Relaxed crystal structures

ZrAgAl (F-43m), relaxed in r2SCAN:
{"group": "F-43m", "cell": {"a": 6.299}, "sites": [["Zr", "4a", 0, 0, 0], ["Ag", "4c", 0.25, 0.25, 0.25], ["Al", "4b", 0.5, 0.5, 0.5]]}

ZrPH (F-43m), relaxed in r2SCAN:
{"group": "F-43m", "cell": {"a": 5.378}, "sites": [["Zr", "4a", 0, 0, 0], ["H", "4c", 0.25, 0.25, 0.25], ["P", "4b", 0.5, 0.5, 0.5]]}
